Relaxed structures: P3121 GeO2(10-10) on Pmc21 InGaN2(010) [wurtzite (10-10)]

2 cells of GeO2(10-10) on 3 of InGaN2(010), with [0001] along [001]; the film is strained by +1.7% and −3.6% in the plane and +1.3% along its normal. The learned potential PET-MAD placed the film on the substrate, for up to three pairs of terminations. DFT then relaxed up to 6 Å on each side of the interface, with the rest of the substrate held and the rest of the film rigid, and the same atoms of each slab alone.

The strained slab of P3121 GeO2(10-10) alone (30 Ge and 60 O atoms), relaxed in r2SCAN+rVV10:
90
Lattice="0 5.4497 0 -10.0234 0 0 0 0 35.84" pbc="T T F"
O -3.485 0.464 6.822
O -0.994 2.24 7.115
O -0.82 5.037 7.462
Ge -1.969 0.89 7.64
O -6.018 4.857 7.562
Ge -4.306 4.596 7.651
O -8.615 3.571 8.007
Ge -0.355 3.522 8.139
O -3.475 3.308 8.231
Ge -7.256 4.363 8.744
O -2.535 0.95 9.297
O -7.741 0.471 9.433
O -6.423 3.133 9.702
O -0.701 3.162 9.83
Ge -6.817 1.579 10.443
Ge -1.539 1.754 10.467
O -0.361 0.52 10.842
O -5.411 0.575 10.808
O -2.489 2.204 11.846
O -7.571 2.123 11.93
O -8.201 4.895 12.096
O -3.199 4.915 12.108
Ge -9.837 5.429 12.385
Ge -4.838 5.446 12.358
Ge -7.34 3.605 12.869
Ge -2.328 3.605 12.869
O -5.691 4.095 13.122
O -0.68 4.095 13.122
O -9.979 1.362 13.426
O -4.968 1.362 13.426
O -7.977 3.168 14.429
O -2.966 3.168 14.429
Ge -8.986 1.789 14.786
Ge -3.974 1.789 14.786
O -7.968 0.416 15.139
O -2.957 0.416 15.139
O -9.982 2.212 16.145
O -4.97 2.212 16.145
O -5.691 4.929 16.446
O -0.68 4.929 16.446
Ge -7.339 5.42 16.7
Ge -2.327 5.42 16.7
Ge -9.845 3.605 17.192
Ge -4.834 3.605 17.192
O -8.197 4.095 17.445
O -3.186 4.095 17.445
O -7.474 1.362 17.75
O -2.462 1.362 17.75
O -5.472 3.168 18.752
O -0.46 3.168 18.752
Ge -6.48 1.789 19.11
Ge -1.468 1.789 19.11
O -5.462 0.416 19.462
O -0.451 0.416 19.462
O -7.476 2.212 20.469
O -2.465 2.212 20.469
O -8.197 4.929 20.769
O -3.186 4.929 20.769
Ge -9.844 5.42 21.024
Ge -4.833 5.42 21.024
Ge -7.34 3.605 21.516
Ge -2.328 3.605 21.516
O -5.691 4.095 21.769
O -0.68 4.095 21.769
O -9.979 1.362 22.073
O -4.968 1.362 22.073
O -7.972 3.165 23.077
O -2.96 3.165 23.077
Ge -9.012 1.814 23.439
Ge -4 1.814 23.439
O -8.017 0.441 23.866
O -3.006 0.441 23.866
O -5.08 2.268 24.726
O -0.068 2.268 24.726
O -5.745 4.987 25.336
O -0.734 4.987 25.336
Ge -7.433 5.416 25.431
Ge -2.422 5.416 25.431
Ge -9.922 3.557 25.888
Ge -4.911 3.557 25.888
O -8.268 4.045 26.101
O -3.256 4.045 26.101
O -7.543 1.345 26.512
O -2.532 1.345 26.512
O -5.477 3 27.438
O -0.466 3 27.438
Ge -6.39 1.575 27.82
Ge -1.378 1.575 27.82
O -6.19 0.614 29.106
O -1.178 0.614 29.106

The interface (24 Ga, 30 Ge, 24 In, 48 N and 60 O atoms), relaxed in r2SCAN+rVV10:
186
Lattice="0 5.4497 0 -10.0234 0 0 0 0 57.6" pbc="T T F"
N -10.022 3.218 6.594
N -6.681 3.218 6.594
N -3.34 3.218 6.594
In -6.683 5.247 6.82
In -3.342 5.247 6.82
In -0.001 5.247 6.82
Ga -8.351 2.714 7.433
Ga -5.01 2.714 7.433
Ga -1.669 2.714 7.433
N -8.354 0.776 7.635
N -5.013 0.776 7.635
N -1.672 0.776 7.635
N -8.353 3.503 9.286
N -5.012 3.503 9.286
N -1.671 3.503 9.286
Ga -8.353 5.433 9.458
Ga -5.011 5.433 9.458
Ga -1.67 5.433 9.458
N -6.682 0.567 10.31
N -3.341 0.567 10.31
N 0 0.567 10.31
In -6.682 2.741 10.355
In -3.341 2.741 10.355
In 0 2.741 10.355
In -6.682 5.449 12.392
In -3.341 5.449 12.392
In 0 5.449 12.392
N -6.682 3.278 12.458
N -3.341 3.278 12.458
N 0 3.278 12.458
Ga -8.353 2.717 13.367
Ga -5.012 2.717 13.367
Ga -1.671 2.717 13.367
N -8.353 0.774 13.465
N -5.012 0.774 13.465
N -1.671 0.774 13.465
N -8.353 3.499 15.143
N -5.012 3.499 15.143
N -1.671 3.499 15.143
Ga -8.353 5.442 15.242
Ga -5.012 5.442 15.242
Ga -1.671 5.442 15.242
N -6.682 0.553 16.151
N -3.341 0.553 16.151
N 0 0.553 16.151
In -6.682 2.724 16.217
In -3.341 2.724 16.217
In 0 2.724 16.217
In -6.682 5.449 18.24
In -3.341 5.449 18.24
In 0 5.449 18.24
N -6.682 3.278 18.306
N -3.341 3.278 18.306
N 0 3.278 18.306
Ga -8.353 2.717 19.215
Ga -5.012 2.717 19.215
Ga -1.671 2.717 19.215
N -8.353 0.774 19.314
N -5.012 0.774 19.314
N -1.671 0.774 19.314
N -8.353 3.499 20.991
N -5.012 3.499 20.991
N -1.671 3.499 20.991
Ga -8.353 5.442 21.09
Ga -5.012 5.442 21.09
Ga -1.671 5.442 21.09
N -6.682 0.553 21.999
N -3.341 0.553 21.999
N 0 0.553 21.999
In -6.682 2.724 22.065
In -3.341 2.724 22.065
In 0 2.724 22.065
In -6.703 0.006 24.087
In -3.272 0.005 24.098
In -0.048 0.009 24.114
N -3.302 3.285 24.149
N -0.032 3.292 24.116
N -6.673 3.277 24.16
Ga -8.395 2.715 25.002
Ga -4.973 2.701 25.021
N -8.404 0.779 25.136
N -4.969 0.764 25.066
Ga -1.646 2.756 25.083
N -1.668 0.815 25.346
N -8.425 3.504 26.733
N -4.934 3.47 26.823
N -1.606 3.567 26.841
Ga -5.084 5.412 26.83
Ga -8.282 5.416 26.927
Ga -1.674 0.009 27.136
N -6.649 0.52 27.639
In -6.689 2.591 27.656
N -3.559 0.564 27.948
In -3.257 2.716 27.874
In -9.961 2.778 28.006
N -9.907 0.561 28.11
O -1.712 2.496 29.391
O -7.728 3.006 29.376
Ge -4.018 0.17 29.731
Ge -9.441 0.344 29.917
O -5.207 4.339 30.097
O -2.433 5.032 30.134
O -7.709 0.224 30.187
Ge -6.96 4.124 30.457
O -9.976 4.267 30.639
Ge -1.579 3.632 30.71
O -4.32 1.561 30.801
O -9.716 1.646 31.088
O -7.277 3.338 32.015
O -2.255 3.109 32.21
Ge -3.492 1.865 32.337
Ge -8.436 2.026 32.27
O -7.511 0.61 32.728
O -2.627 0.418 32.754
O -9.474 2.406 33.632
O -4.553 2.392 33.611
O -5.238 5.064 34.024
O -0.217 5.072 34.022
Ge -6.893 0.099 34.262
Ge -1.867 0.084 34.278
Ge -9.389 3.727 34.75
Ge -4.377 3.727 34.75
O -7.741 4.218 35.003
O -2.729 4.218 35.003
O -7.017 1.485 35.307
O -2.006 1.485 35.307
O -5.015 3.291 36.31
O -0.003 3.291 36.31
Ge -6.023 1.912 36.667
Ge -1.012 1.912 36.667
O -10.018 0.539 37.02
O -5.006 0.539 37.02
O -7.02 2.335 38.026
O -2.008 2.335 38.026
O -7.741 5.052 38.327
O -2.729 5.052 38.327
Ge -9.388 0.093 38.581
Ge -4.376 0.093 38.581
Ge -6.883 3.727 39.073
Ge -1.871 3.727 39.073
O -5.235 4.218 39.326
O -0.223 4.218 39.326
O -9.523 1.485 39.631
O -4.511 1.485 39.631
O -7.521 3.291 40.633
O -2.509 3.291 40.633
Ge -8.529 1.912 40.99
Ge -3.517 1.912 40.99
O -7.512 0.539 41.343
O -2.5 0.539 41.343
O -9.526 2.335 42.35
O -4.514 2.335 42.35
O -5.235 5.052 42.65
O -0.223 5.052 42.65
Ge -6.882 0.093 42.905
Ge -1.87 0.093 42.905
Ge -9.389 3.727 43.397
Ge -4.377 3.727 43.397
O -7.741 4.218 43.65
O -2.729 4.218 43.65
O -7.017 1.485 43.954
O -2.006 1.485 43.954
O -10.021 3.288 44.958
O -5.01 3.288 44.958
Ge -6.05 1.937 45.32
Ge -1.038 1.937 45.32
O -5.055 0.563 45.747
O -0.043 0.563 45.747
O -7.129 2.391 46.607
O -2.118 2.391 46.607
O -7.795 5.11 47.217
O -2.783 5.11 47.217
Ge -9.483 0.089 47.312
Ge -4.471 0.089 47.312
Ge -6.96 3.68 47.769
Ge -1.948 3.68 47.769
O -5.305 4.168 47.982
O -0.294 4.168 47.982
O -9.593 1.468 48.393
O -4.581 1.468 48.393
O -7.527 3.123 49.318
O -2.515 3.123 49.318
Ge -8.439 1.698 49.701
Ge -3.428 1.698 49.701
O -8.239 0.737 50.987
O -3.228 0.737 50.987

The interface (24 Ga, 30 Ge, 24 In, 48 N and 60 O atoms), relaxed in r2SCAN+rVV10:
186
Lattice="0 5.4497 0 -10.0234 0 0 0 0 57.6" pbc="T T F"
N -10.022 3.218 7.181
N -6.681 3.218 7.181
N -3.34 3.218 7.181
In -6.683 5.247 7.407
In -3.342 5.247 7.407
In -0.001 5.247 7.407
Ga -8.351 2.714 8.019
Ga -5.01 2.714 8.019
Ga -1.669 2.714 8.019
N -8.354 0.776 8.221
N -5.013 0.776 8.221
N -1.672 0.776 8.221
N -8.353 3.503 9.873
N -5.012 3.503 9.873
N -1.671 3.503 9.873
Ga -8.353 5.433 10.044
Ga -5.011 5.433 10.044
Ga -1.67 5.433 10.044
N -6.682 0.567 10.897
N -3.341 0.567 10.897
N 0 0.567 10.897
In -6.682 2.741 10.942
In -3.341 2.741 10.942
In 0 2.741 10.942
N -6.682 3.278 13.044
N -3.341 3.278 13.044
N 0 3.278 13.044
In -6.682 5.449 12.978
In -3.341 5.449 12.978
In 0 5.449 12.978
Ga -8.353 2.717 13.953
Ga -5.012 2.717 13.953
Ga -1.671 2.717 13.953
N -8.353 0.774 14.052
N -5.012 0.774 14.052
N -1.671 0.774 14.052
N -8.353 3.499 15.73
N -5.012 3.499 15.73
N -1.671 3.499 15.73
Ga -8.353 5.442 15.828
Ga -5.012 5.442 15.828
Ga -1.671 5.442 15.828
N -6.682 0.553 16.737
N -3.341 0.553 16.737
N 0 0.553 16.737
In -6.682 2.724 16.803
In -3.341 2.724 16.803
In 0 2.724 16.803
In -6.682 5.449 18.827
In -3.341 5.449 18.827
In 0 5.449 18.827
N -6.682 3.278 18.893
N -3.341 3.278 18.893
N 0 3.278 18.893
Ga -8.353 2.717 19.802
Ga -5.012 2.717 19.802
Ga -1.671 2.717 19.802
N -8.353 0.774 19.9
N -5.012 0.774 19.9
N -1.671 0.774 19.9
N -8.353 3.499 21.578
N -5.012 3.499 21.578
N -1.671 3.499 21.578
Ga -8.353 5.442 21.677
Ga -5.012 5.442 21.677
Ga -1.671 5.442 21.677
N -6.682 0.553 22.586
N -3.341 0.553 22.586
N 0 0.553 22.586
In -6.682 2.724 22.652
In -3.341 2.724 22.652
In 0 2.724 22.652
In -0.008 0 24.658
N -9.992 3.28 24.736
N -3.354 3.283 24.724
In -6.661 5.449 24.681
In -3.373 5.447 24.672
N -6.664 3.276 24.768
Ga -1.667 2.725 25.59
N -8.345 0.767 25.691
N -1.704 0.79 25.688
Ga -8.336 2.707 25.678
Ga -4.99 2.724 25.677
N -5.008 0.781 25.817
N -1.651 3.538 27.318
Ga -1.598 0.02 27.46
N -8.338 3.488 27.505
N -4.96 3.517 27.453
Ga -8.463 5.445 27.468
Ga -5.037 0.003 27.588
N -0.017 0.583 28.323
N -6.813 0.576 28.367
In -0.059 2.655 28.436
N -3.359 0.681 28.53
In -6.619 2.756 28.582
In -3.254 2.869 28.551
O -2.211 3.956 30.038
Ge -6.887 0.02 30.14
Ge -2.745 0.157 30.201
O -5.966 4.02 30.176
O -1.595 1.478 30.559
O -6.266 1.583 30.658
O -8.355 5.242 31.116
O -9.404 2.731 31.628
O -3.712 0.057 31.676
Ge -1.011 2.199 32.046
O -4.193 2.686 32.036
Ge -5.854 2.236 32.219
Ge -8.464 4.028 32.386
Ge -3.381 4.091 32.658
O -1.721 3.595 32.821
O -6.887 3.465 32.872
O -1.111 0.908 33.216
O -6.078 0.844 33.259
O -9.098 4.548 33.92
O -3.977 4.493 34.242
Ge -0.046 0.426 34.499
Ge -5.011 0.41 34.554
O -9.016 1.764 34.89
O -3.997 1.785 34.893
O -6.003 5.416 35.893
O -0.991 5.416 35.893
O -6.724 2.699 36.193
O -1.712 2.699 36.193
Ge -8.371 2.208 36.448
Ge -3.36 2.208 36.448
Ge -5.866 4.023 36.94
Ge -0.855 4.023 36.94
O -9.23 3.533 37.193
O -4.218 3.533 37.193
O -8.506 0.817 37.497
O -3.495 0.817 37.497
O -6.504 4.46 38.5
O -1.493 4.46 38.5
Ge -7.512 0.389 38.857
Ge -2.501 0.389 38.857
O -6.495 1.762 39.21
O -1.483 1.762 39.21
O -8.509 5.416 40.216
O -3.497 5.416 40.216
O -9.23 2.699 40.517
O -4.218 2.699 40.517
Ge -5.865 2.208 40.771
Ge -0.854 2.208 40.771
Ge -8.372 4.023 41.263
Ge -3.361 4.023 41.263
O -6.724 3.533 41.516
O -1.712 3.533 41.516
O -6 0.817 41.821
O -0.989 0.817 41.821
O -9.01 4.46 42.823
O -3.998 4.46 42.823
Ge -10.018 0.389 43.18
Ge -5.007 0.389 43.18
O -9.001 1.762 43.533
O -3.989 1.762 43.533
O -6.003 5.416 44.54
O -0.991 5.416 44.54
O -6.724 2.699 44.84
O -1.712 2.699 44.84
Ge -8.371 2.208 45.095
Ge -3.36 2.208 45.095
Ge -5.89 4.042 45.569
Ge -0.878 4.042 45.569
O -9.293 3.495 45.854
O -4.281 3.495 45.854
O -8.505 0.823 46.174
O -3.494 0.823 46.174
O -6.486 4.605 47.075
O -1.474 4.605 47.075
Ge -7.627 0.368 47.658
Ge -2.615 0.368 47.658
O -7.318 2.305 47.985
O -2.306 2.305 47.985
O -8.979 4.829 48.365
O -3.968 4.829 48.365
Ge -8.387 3.38 49.032
Ge -3.375 3.38 49.032
O -6.795 0.283 49.291
O -1.783 0.283 49.291
O -9.653 2.224 49.364
O -4.641 2.224 49.364
Ge -6.304 1.927 49.517
Ge -1.292 1.927 49.517
O -7.251 3.131 50.401
O -2.239 3.131 50.401

The strained slab of P3121 GeO2(10-10) alone (30 Ge and 60 O atoms), relaxed in r2SCAN+rVV10:
90
Lattice="0 5.4497 0 -10.0234 0 0 0 0 33.6" pbc="T T F"
O -6.315 1.71 6.91
O -1.303 1.703 6.913
O -5.69 4.429 6.949
O -0.69 4.419 6.95
Ge -1.47 0.248 7.835
Ge -6.478 0.256 7.832
Ge -5.612 2.958 7.886
Ge -0.604 2.951 7.891
O -8.124 5.263 8.18
O -3.115 5.261 8.193
O -8.991 2.614 8.349
O -3.98 2.612 8.35
Ge -8.152 3.847 9.243
Ge -3.141 3.841 9.251
O -0.746 0.649 9.388
O -5.764 0.654 9.39
O -6.503 3.303 9.39
O -1.492 3.295 9.397
O -8.846 4.371 10.741
O -3.84 4.367 10.744
Ge -9.925 0.307 10.853
Ge -4.916 0.308 10.851
O -8.954 1.714 11.183
O -3.94 1.712 11.182
O -5.982 5.408 12.189
O -0.97 5.408 12.189
O -6.703 2.692 12.489
O -1.691 2.692 12.489
Ge -8.35 2.2 12.744
Ge -3.338 2.2 12.744
Ge -5.845 4.016 13.236
Ge -0.834 4.016 13.236
O -9.209 3.525 13.489
O -4.197 3.525 13.489
O -8.485 0.809 13.793
O -3.474 0.809 13.793
O -6.483 4.453 14.796
O -1.471 4.453 14.796
Ge -7.491 0.382 15.153
Ge -2.479 0.382 15.153
O -6.474 1.755 15.506
O -1.462 1.755 15.506
O -8.488 5.408 16.513
O -3.476 5.408 16.513
O -9.209 2.692 16.813
O -4.197 2.692 16.813
Ge -5.844 2.2 17.067
Ge -0.833 2.2 17.067
Ge -8.351 4.016 17.56
Ge -3.339 4.016 17.56
O -6.703 3.525 17.812
O -1.691 3.525 17.812
O -5.979 0.809 18.117
O -0.968 0.809 18.117
O -8.989 4.453 19.119
O -3.977 4.453 19.119
Ge -9.997 0.382 19.477
Ge -4.985 0.382 19.477
O -8.98 1.755 19.83
O -3.968 1.755 19.83
O -5.982 5.408 20.836
O -0.97 5.408 20.836
O -6.703 2.692 21.136
O -1.691 2.692 21.136
Ge -8.35 2.2 21.391
Ge -3.338 2.2 21.391
Ge -5.869 4.034 21.866
Ge -0.857 4.034 21.866
O -9.272 3.488 22.15
O -4.26 3.488 22.15
O -8.484 0.815 22.47
O -3.473 0.815 22.47
O -6.464 4.598 23.372
O -1.453 4.598 23.372
Ge -7.606 0.36 23.954
Ge -2.594 0.36 23.954
O -7.297 2.298 24.282
O -2.285 2.298 24.282
O -8.958 4.822 24.661
O -3.947 4.822 24.661
Ge -8.366 3.372 25.328
Ge -3.354 3.372 25.328
O -6.774 0.276 25.587
O -1.762 0.276 25.587
O -9.632 2.216 25.66
O -4.62 2.216 25.66
Ge -6.283 1.919 25.813
Ge -1.271 1.919 25.813
O -7.23 3.124 26.698
O -2.218 3.124 26.698
